Relaxed structures from a DFT study of the aqueous cleavage of the Si-O bond of Si(OH)3-OSiH3 (a cluster model of SiO2) by water (helped by acetic acid); 3 further explicit waters

They can include metastable forms and fragments. Learned potentials proposed many of the starting structures.

The reactants' complex (2 C, 18 H, 10 O and 2 Si atoms, singlet), relaxed in B3LYP-D4 in a continuum of water:
32
pbc="F F F"
O 2.337 -0.675 1.684
Si 0.783 -0.841 1.224
O 0.071 0.632 1.386
O 0.605 -1.415 -0.295
O 0.094 -1.927 2.216
Si -1.087 -3.068 2.36
O 1.35 2.826 0.411
C -3.907 -0.668 -0.948
C -2.71 0.218 -0.771
O -2.029 0.434 -1.873
O -2.38 0.68 0.325
O 3.488 1.174 0.02
O 0.098 1.896 -1.927
O 2.121 0.015 -2.057
H 2.876 -0.028 1.166
H -0.822 0.736 0.966
H 1.114 -0.964 -1.013
H -0.722 -4.273 1.576
H -1.204 -3.419 3.793
H -2.375 -2.529 1.864
H 2.601 -0.364 -2.809
H 4.391 1.519 0.091
H -4.386 -0.5 -1.922
H -4.62 -0.515 -0.128
H -3.556 -1.713 -0.916
H 0.878 2.128 0.926
H 2.88 1.938 0.171
H 1.28 3.643 0.927
H 0.417 2.376 -1.132
H 2.799 0.406 -1.454
H -1.204 1.028 -1.751
H 0.819 1.25 -2.11

The products' complex (2 C, 18 H, 10 O and 2 Si atoms, singlet), relaxed in B3LYP-D4 in a continuum of water:
32
pbc="F F F"
O 2.708 0.693 2.998
Si 1.73 0.835 1.7
O 0.322 0.002 1.836
O 2.64 0.227 0.479
O -0.425 -1.743 -1.456
Si -1.921 -1.867 -2.156
O 1.316 2.399 1.485
C -3.147 2.295 -0.641
C -1.844 1.857 -0.048
O -0.752 2.332 -0.379
O -1.955 0.903 0.852
O 0.355 -2.501 1.073
O 1.006 0.529 -1.696
O 3.111 -2.539 0.676
H 2.371 0.945 3.87
H 0.326 -0.985 1.604
H 2.204 0.291 -0.407
H -2.514 -3.121 -1.64
H -1.812 -1.935 -3.636
H -2.782 -0.713 -1.797
H 3.094 -1.559 0.613
H 0.586 2.535 0.84
H -3.891 2.452 0.152
H -3.518 1.483 -1.288
H -3.012 3.205 -1.237
H 0.104 -0.912 -1.591
H 1.322 -2.667 0.973
H 0.04 -2.337 0.154
H 0.408 1.253 -1.416
H 1.328 0.774 -2.577
H -1.061 0.599 1.209
H 3.662 -2.731 1.45

An intermediate (2 C, 18 H, 10 O and 2 Si atoms, singlet), relaxed in B3LYP-D4 in a continuum of water:
32
pbc="F F F"
O -0.72 0.494 -0.182
Si 0.142 0.727 -1.625
O -0.609 1.548 -2.888
O 1.714 0.148 -1.789
O 0.745 2.271 -0.993
Si 0.202 3.801 -1.211
O -0.388 -1.001 3.204
C -1.037 -4.354 0.949
C -1.017 -3.036 0.234
O -1.338 -1.97 0.779
O -0.625 -3.089 -1.013
O 2.294 1.976 1.228
O -0.055 1.306 2.075
O -0.481 -0.86 -2.2
H -1.043 -0.418 0.015
H -1.176 0.99 -3.439
H 2.38 0.82 -1.585
H 0.54 4.343 -2.552
H 0.873 4.655 -0.194
H -1.266 3.916 -1.012
H -0.745 -1.483 2.423
H -0.1 0.434 2.602
H -1.637 -5.076 0.375
H -0.01 -4.748 1.001
H -1.443 -4.24 1.961
H 2.649 2.834 1.511
H 1.858 2.144 0.352
H 0.426 -1.47 3.445
H -0.368 1.034 1.101
H 0.917 1.572 1.94
H -0.104 -1.122 -3.053
H -0.578 -2.145 -1.461

An intermediate (2 C, 18 H, 10 O and 2 Si atoms, singlet), relaxed in B3LYP-D4 in a continuum of water:
32
pbc="F F F"
O -1.058 0.111 0.744
Si -1.279 -0.015 -0.884
O -2.812 -0.021 -1.528
O -0.018 0.369 -1.917
O -1.628 1.959 -0.791
Si -3.055 2.773 -1.145
O 0.261 3.174 0.416
C 2.043 -3.398 2.348
C 0.959 -2.679 1.604
O 0.129 -1.947 2.142
O 0.973 -2.888 0.299
O 2.099 1.358 1.195
O 2.425 -0.413 -0.876
O -0.972 -1.717 -0.954
H -0.699 -0.682 1.202
H -3.187 -0.895 -1.705
H 0.049 1.299 -2.178
H -3.368 2.646 -2.583
H -2.781 4.192 -0.815
H -4.168 2.276 -0.31
H -0.877 2.472 -0.304
H 0.705 3.802 -0.175
H 1.978 -4.478 2.144
H 3.021 -3.053 1.978
H 1.963 -3.21 3.425
H 2.274 0.702 0.474
H 2.962 1.746 1.402
H 0.963 2.521 0.689
H 2.275 -1.317 -0.553
H 1.583 -0.177 -1.331
H 0.199 -2.413 -0.17
H -0.957 -2.098 -1.845

An intermediate (2 C, 18 H, 10 O and 2 Si atoms, singlet), relaxed in B3LYP-D4 in a continuum of water:
32
pbc="F F F"
O -0.994 -1.668 1.199
Si -0.127 -1.299 -0.187
O -0.307 0.239 -0.883
O 1.169 -2.222 -0.674
O -1.284 -2.007 -1.224
Si -2.447 -3.151 -1.139
O -3.35 -0.197 1.576
C 3.82 2.685 -1.688
C 2.796 1.737 -1.142
O 3.071 0.814 -0.373
O 1.569 1.974 -1.566
O -1.771 1.982 0.873
O 0.282 1.423 2.56
O 1.165 -0.458 0.964
H -0.55 -1.534 2.049
H -0.912 0.219 -1.642
H 0.949 -2.837 -1.389
H -3.65 -2.66 -0.42
H -1.959 -4.376 -0.45
H -2.843 -3.514 -2.523
H 1.922 -0.033 0.467
H -3.595 -0.251 2.513
H 4.797 2.506 -1.226
H 3.891 2.542 -2.779
H 3.495 3.722 -1.514
H 0.899 1.296 -1.239
H -2.432 1.307 1.156
H -2.581 -0.803 1.48
H -0.521 1.715 2.051
H -1.272 1.519 0.169
H -0.055 1.078 3.401
H 0.824 0.251 1.599
